Relaxed crystal structures

Zr2Ti3Sn5O15 (Pmm2), relaxed in r2SCAN:
{"group": "Pmm2", "cell": {"a": 3.917, "b": 19.429, "c": 4.509}, "sites": [["Sn", "1a", 0, 0, 0], ["Sn", "2g", 0, 0.2072, -0.001], ["Sn", "2g", 0, 0.4027, -0.0077], ["Zr", "2h", 0.5, 0.1044, 0.4318], ["Ti", "1d", 0.5, 0.5, 0.4124], ["Ti", "2h", 0.5, 0.3059, 0.4142], ["O", "1b", 0, 0.5, 0.2935], ["O", "1c", 0.5, 0, 0.3104], ["O", "1d", 0.5, 0.5, 0.7903], ["O", "2g", 0, 0.1054, 0.2946], ["O", "2g", 0, 0.3055, 0.2932], ["O", "2h", 0.5, 0.1016, 0.8552], ["O", "2h", 0.5, 0.2095, 0.2918], ["O", "2h", 0.5, 0.3051, 0.7927], ["O", "2h", 0.5, 0.403, 0.2842]]}

Zr2Ti3Ge5O15 (Pmm2), relaxed in r2SCAN:
{"group": "Pmm2", "cell": {"a": 3.832, "b": 19.262, "c": 4.434}, "sites": [["Ge", "1a", 0, 0, 0], ["Ge", "2g", 0, 0.2119, 0.0555], ["Ge", "2g", 0, 0.4039, 0.0339], ["Zr", "2h", 0.5, 0.1039, 0.4397], ["Ti", "1d", 0.5, 0.5, 0.4228], ["Ti", "2h", 0.5, 0.3073, 0.4265], ["O", "1b", 0, 0.5, 0.2913], ["O", "1c", 0.5, 0, 0.3295], ["O", "1d", 0.5, 0.5, 0.8036], ["O", "2g", 0, 0.1194, 0.3097], ["O", "2g", 0, 0.3064, 0.2933], ["O", "2h", 0.5, 0.0881, 0.8692], ["O", "2h", 0.5, 0.2116, 0.2896], ["O", "2h", 0.5, 0.3085, 0.8067], ["O", "2h", 0.5, 0.4037, 0.2836]]}

Hf2Ti3Sn5O15 (Pmm2), relaxed in r2SCAN:
{"group": "Pmm2", "cell": {"a": 3.923, "b": 19.439, "c": 4.438}, "sites": [["Sn", "1a", 0, 0, 0], ["Sn", "2g", 0, 0.2065, 0.0027], ["Sn", "2g", 0, 0.4024, -0.0007], ["Hf", "2h", 0.5, 0.1038, 0.432], ["Ti", "1d", 0.5, 0.5, 0.4204], ["Ti", "2h", 0.5, 0.3051, 0.422], ["O", "1b", 0, 0.5, 0.3034], ["O", "1c", 0.5, 0, 0.3212], ["O", "1d", 0.5, 0.5, 0.8049], ["O", "2g", 0, 0.1049, 0.3072], ["O", "2g", 0, 0.3049, 0.3032], ["O", "2h", 0.5, 0.1013, 0.8643], ["O", "2h", 0.5, 0.2083, 0.3034], ["O", "2h", 0.5, 0.3043, 0.8071], ["O", "2h", 0.5, 0.4026, 0.2953]]}

Pb5Hf2Ti3O15 (Pmm2), relaxed in r2SCAN:
{"group": "Pmm2", "cell": {"a": 3.996, "b": 19.764, "c": 4.272}, "sites": [["Pb", "1a", 0, 0, 0], ["Pb", "2g", 0, 0.2086, 0.0032], ["Pb", "2g", 0, 0.4031, 0.0043], ["Hf", "2h", 0.5, 0.1042, 0.4419], ["Ti", "1d", 0.5, 0.5, 0.4549], ["Ti", "2h", 0.5, 0.3057, 0.4551], ["O", "1b", 0, 0.5, 0.3698], ["O", "1c", 0.5, 0, 0.3735], ["O", "1d", 0.5, 0.5, 0.8639], ["O", "2g", 0, 0.1046, 0.3587], ["O", "2g", 0, 0.3056, 0.3686], ["O", "2h", 0.5, 0.1033, 0.903], ["O", "2h", 0.5, 0.2095, 0.3639], ["O", "2h", 0.5, 0.3054, 0.8648], ["O", "2h", 0.5, 0.403, 0.3595]]}

PbTiO3 (P4mm), relaxed in r2SCAN:
{"group": "P4mm", "cell": {"a": 3.842, "c": 4.485}, "sites": [["Pb", "1a", 0, 0, 0], ["Ti", "1b", 0.5, 0.5, 0.4515], ["O", "1b", 0.5, 0.5, 0.8397], ["O", "2c", 0.5, 0, 0.3486]]}

TiSnO3 (P4mm), relaxed in r2SCAN:
{"group": "P4mm", "cell": {"a": 3.805, "c": 4.578}, "sites": [["Sn", "1a", 0, 0, 0], ["Ti", "1b", 0.5, 0.5, 0.4241], ["O", "1b", 0.5, 0.5, 0.7969], ["O", "2c", 0.5, 0, 0.2969]]}
